Relaxed surfaces of MgRuSb (F-43m)

Miller indices refer to the conventional cell with roughly a = 6.2 Å. A slab's termination, or an adsorbate's site, needn't be the most stable one. Unless it was free, the lattice is the bulk crystal's, which may come from another functional.

A (210) slab (20 Mg, 20 Ru and 20 Sb atoms), relaxed in r2SCAN+rVV10:
60
Lattice="6.1778 0 0 0 13.814 0 0 0 28.234" pbc="T T F"
Mg 6.08 6.597 7.93
Sb 2.976 6.845 7.884
Mg 2.964 13.43 7.901
Sb 6.093 13.662 7.858
Ru 1.655 4.86 8.813
Mg 6.117 2.832 8.885
Mg 2.928 9.685 8.905
Ru 4.705 11.725 8.85
Sb 3.023 2.749 9.315
Sb 6.129 9.631 9.346
Ru 1.511 0.684 9.861
Ru 4.621 0.713 9.902
Ru 4.554 7.63 9.855
Sb 0.019 5.578 10.712
Sb 3.086 12.438 10.722
Mg 3.17 5.54 10.765
Mg 0.12 12.391 10.758
Ru 4.716 3.397 11.247
Ru 1.638 10.303 11.306
Sb 0.072 1.383 11.994
Mg 0.001 8.281 12.016
Sb 3.138 8.256 12.045
Mg 3.051 1.408 12.053
Ru 4.674 13.177 12.7
Ru 1.594 6.215 12.822
Mg 0.021 4.129 13.354
Sb 3.157 4.103 13.368
Sb 0.052 11.037 13.42
Mg 3.134 11.077 13.441
Ru 1.56 2.085 14.111
Ru 4.649 8.966 14.123
Sb 3.141 0.014 14.814
Mg 0.045 13.788 14.793
Sb 0.068 6.948 14.866
Mg 3.11 6.922 14.88
Ru 4.683 4.837 15.412
Ru 1.585 11.689 15.534
Sb 0.049 2.795 16.189
Mg 3.09 2.771 16.218
Mg 6.14 9.643 16.181
Sb 3.161 9.668 16.24
Ru 4.727 0.748 16.929
Ru 1.627 7.654 16.987
Mg 0.081 5.511 17.469
Sb 3.108 5.473 17.522
Sb 6.174 12.428 17.512
Mg 3.209 12.475 17.476
Ru 1.532 10.338 18.332
Ru 1.465 3.421 18.379
Ru 4.6 10.367 18.373
Sb 3.04 1.42 18.888
Sb 6.112 8.302 18.919
Mg 6.017 1.366 19.329
Mg 3.028 8.219 19.349
Ru 4.744 6.191 19.421
Ru 1.616 13.14 19.384
Mg 2.991 4.454 20.304
Mg 6.053 11.435 20.333
Sb 6.065 4.206 20.35
Sb 3.004 11.204 20.376

A (210) slab (10 Mg, 10 Ru and 10 Sb atoms), relaxed in r2SCAN+rVV10 with the first 12 atoms held:
30
Lattice="6.1778 0 0 -3.0889 6.907 0 0 0 27.5433" pbc="T T F"
Ru -1.544 3.454 11.354
Sb 0 1.381 12.045
Mg 3.089 1.381 12.045
Ru 1.544 6.216 12.736
Mg 0 4.144 13.426
Sb 3.089 4.144 13.426
Ru 1.544 2.072 14.117
Mg 0 0 14.808
Sb 3.089 0 14.808
Ru -1.544 4.835 15.498
Sb 0 2.763 16.189
Mg 3.089 2.763 16.189
Sb 5.936 0.101 7.945
Mg -1.353 4.929 7.888
Ru 3.304 0.159 8.316
Ru 1.404 4.886 8.607
Mg 0.011 2.668 9.283
Sb 3.029 2.813 9.257
Ru 1.566 0.577 9.838
Mg 3.016 5.511 10.647
Sb 0.02 5.489 10.745
Ru 4.686 0.692 16.923
Mg 0.007 5.518 17.524
Sb 3.036 5.45 17.542
Ru 1.412 3.381 18.341
Sb 2.983 1.372 18.855
Mg -0.245 1.388 19.338
Ru -1.566 6.226 19.429
Sb -0.134 4.289 20.32
Mg 2.99 4.298 20.284
